Relaxed crystal structures

Ca2FePdO6 (P21/c), relaxed in r2SCAN+U:
{"group": "P2_1/c", "cell": {"a": 5.371, "b": 5.525, "c": 9.2, "beta": 125.04}, "sites": [["Ca", "4e", 0.2646, 0.0575, 0.7508], ["Fe", "2a", 0, 0, 0], ["Pd", "2d", 0.5, 0, 0.5], ["O", "4e", 0.1532, 0.0265, 0.2451], ["O", "4e", 0.2443, 0.7057, 0.0467], ["O", "4e", 0.343, 0.1997, 0.0448]]}

Ca2FePdO6 (P21/c), relaxed in HSE06:
{"group": "P2_1/c", "cell": {"a": 5.379, "b": 5.517, "c": 9.039, "beta": 125.36}, "sites": [["Ca", "4e", 0.265, 0.0547, 0.7516], ["Fe", "2a", 0, 0, 0], ["Pd", "2d", 0.5, 0, 0.5], ["O", "4e", 0.1513, 0.0266, 0.2408], ["O", "4e", 0.246, 0.7074, 0.046], ["O", "4e", 0.3383, 0.2013, 0.0419]]}
